Relaxed crystal structures

LuIr3Be2 (P6/mmm), relaxed in r2SCAN:
{"group": "P6/mmm", "cell": {"a": 5.389, "c": 3.361}, "sites": [["Lu", "1a", 0, 0, 0], ["Ir", "3g", 0.5, 0, 0.5], ["Be", "2c", "1/3", "2/3", 0]]}

LuOs3Be2 (P6/mmm), no spin, relaxed in r2SCAN:
{"group": "P6/mmm", "cell": {"a": 5.159, "c": 3.768}, "sites": [["Lu", "1a", 0, 0, 0], ["Os", "3g", 0.5, 0, 0.5], ["Be", "2c", "1/3", "2/3", 0]]}

LuIr2Be3 (P6/mmm), relaxed in r2SCAN:
{"group": "P6/mmm", "cell": {"a": 5.056, "c": 3.65}, "sites": [["Lu", "1a", 0, 0, 0], ["Be", "3g", 0.5, 0, 0.5], ["Ir", "2c", "1/3", "2/3", 0]]}

LuOs2Be3 (P6/mmm), relaxed in r2SCAN:
{"group": "P6/mmm", "cell": {"a": 4.958, "c": 3.764}, "sites": [["Lu", "1a", 0, 0, 0], ["Be", "3g", 0.5, 0, 0.5], ["Os", "2c", "1/3", "2/3", 0]]}

LuFe3B2 (P6/mmm), relaxed in r2SCAN:
{"group": "P6/mmm", "cell": {"a": 4.899, "c": 3.199}, "sites": [["Lu", "1a", 0, 0, 0], ["Fe", "3g", 0.5, 0, 0.5], ["B", "2c", "1/3", "2/3", 0]]}

LuFe3B2 (P6/mmm), no spin, relaxed in r2SCAN:
{"group": "P6/mmm", "cell": {"a": 5.015, "c": 2.901}, "sites": [["Lu", "1a", 0, 0, 0], ["Fe", "3g", 0.5, 0, 0.5], ["B", "2c", "1/3", "2/3", 0]]}

LuOs2IrB2 (Cmmm), no spin, relaxed in r2SCAN:
{"group": "Cmmm", "cell": {"a": 5.541, "b": 9.469, "c": 3}, "sites": [["Lu", "2a", 0, 0, 0], ["Ir", "2c", 0.5, 0, 0.5], ["Os", "4f", 0.25, 0.25, 0.5], ["B", "4i", 0, 0.3289, 0]]}
